Relaxed surfaces of Mg5Pt6In (P4/mmm)

Miller indices refer to the conventional cell with roughly a = 2.9 Å, c = 21.6 Å. A slab's termination, or an adsorbate's site, needn't be the most stable one. Unless it was free, the lattice is the bulk crystal's, which may come from another functional.

A (001) slab (2 In, 10 Mg and 12 Pt atoms), relaxed in RPBE:
24
Lattice="4.289 0 0 0 4.289 0 0 0 36.1303" pbc="T T F"
In 0 0 7.402
Pt 2.144 0 9.189
Pt 0 2.144 9.189
Mg 2.144 2.144 10.902
Mg 0 0 10.963
Pt 2.144 0 12.734
Pt 0 2.144 12.734
Mg 0 0 14.509
Mg 2.144 2.144 14.505
Pt 2.144 0 16.292
Pt 0 2.144 16.292
Mg 0 0 18.066
Mg 2.144 2.144 18.065
Pt 2.144 0 19.839
Pt 0 2.144 19.839
Mg 0 0 21.625
Mg 2.144 2.144 21.621
Pt 2.144 0 23.396
Pt 0 2.144 23.396
Mg 0 0 25.228
Mg 2.144 2.144 25.168
Pt 2.144 0 26.942
Pt 0 2.144 26.942
In 2.144 2.144 28.729

A (001) slab with H added as an adsorbate (1 H, 4 In, 20 Mg and 24 Pt atoms), relaxed in RPBE with the first 42 atoms held:
49
Lattice="4.289 4.289 0 -4.289 4.289 0 0 0 36.1303" pbc="T T F"
In 0 0 6.152
In 0 4.289 6.152
Pt 0 2.144 7.939
Pt -2.144 4.289 7.939
Pt 2.144 4.289 7.939
Pt 0 6.433 7.939
Mg 0 0 9.713
Mg -2.144 2.144 9.652
Mg 2.144 2.144 9.652
Mg 0 4.289 9.713
Pt 0 2.144 11.484
Pt -2.144 4.289 11.484
Pt 2.144 4.289 11.484
Pt 0 6.433 11.484
Mg 0 0 13.259
Mg -2.144 2.144 13.255
Mg 2.144 2.144 13.255
Mg 0 4.289 13.259
Pt 0 2.144 15.042
Pt -2.144 4.289 15.042
Pt 2.144 4.289 15.042
Pt 0 6.433 15.042
Mg 0 0 16.816
Mg -2.144 2.144 16.815
Mg 2.144 2.144 16.815
Mg 0 4.289 16.816
Pt 0 2.144 18.589
Pt -2.144 4.289 18.589
Pt 2.144 4.289 18.589
Pt 0 6.433 18.589
Mg 0 0 20.375
Mg -2.144 2.144 20.371
Mg 2.144 2.144 20.371
Mg 0 4.289 20.375
Pt 0 2.144 22.146
Pt -2.144 4.289 22.146
Pt 2.144 4.289 22.146
Pt 0 6.433 22.146
Mg -2.144 2.144 23.918
Mg 2.144 2.144 23.918
Mg 0 0 23.978
Mg 0 4.289 23.978
Pt -2.106 4.295 25.712
Pt -0.006 6.395 25.712
Pt 0.055 2.197 25.798
Pt 2.092 4.234 25.798
H -0.59 0.59 26.138
In -2.235 2.235 27.589
In -2.07 6.359 27.622

A (001) slab with H added as an adsorbate (1 H, 4 In, 20 Mg and 24 Pt atoms), relaxed in RPBE with the first 42 atoms held:
49
Lattice="4.289 4.289 0 -4.289 4.289 0 0 0 36.1303" pbc="T T F"
In 0 0 6.152
In 0 4.289 6.152
Pt 0 2.144 7.939
Pt -2.144 4.289 7.939
Pt 2.144 4.289 7.939
Pt 0 6.433 7.939
Mg 0 0 9.713
Mg -2.144 2.144 9.652
Mg 2.144 2.144 9.652
Mg 0 4.289 9.713
Pt 0 2.144 11.484
Pt -2.144 4.289 11.484
Pt 2.144 4.289 11.484
Pt 0 6.433 11.484
Mg 0 0 13.259
Mg -2.144 2.144 13.255
Mg 2.144 2.144 13.255
Mg 0 4.289 13.259
Pt 0 2.144 15.042
Pt -2.144 4.289 15.042
Pt 2.144 4.289 15.042
Pt 0 6.433 15.042
Mg 0 0 16.816
Mg -2.144 2.144 16.815
Mg 2.144 2.144 16.815
Mg 0 4.289 16.816
Pt 0 2.144 18.589
Pt -2.144 4.289 18.589
Pt 2.144 4.289 18.589
Pt 0 6.433 18.589
Mg 0 0 20.375
Mg -2.144 2.144 20.371
Mg 2.144 2.144 20.371
Mg 0 4.289 20.375
Pt 0 2.144 22.146
Pt -2.144 4.289 22.146
Pt 2.144 4.289 22.146
Pt 0 6.433 22.146
Mg -2.144 2.144 23.918
Mg 2.144 2.144 23.918
Mg 0 0 23.978
Mg 0 4.289 23.978
Pt 0 6.392 25.718
Pt 0 2.169 25.818
Pt -2.134 4.276 25.76
Pt 2.134 4.276 25.76
H 0 0.488 26.103
In -2.068 6.437 27.605
In 2.068 6.437 27.605
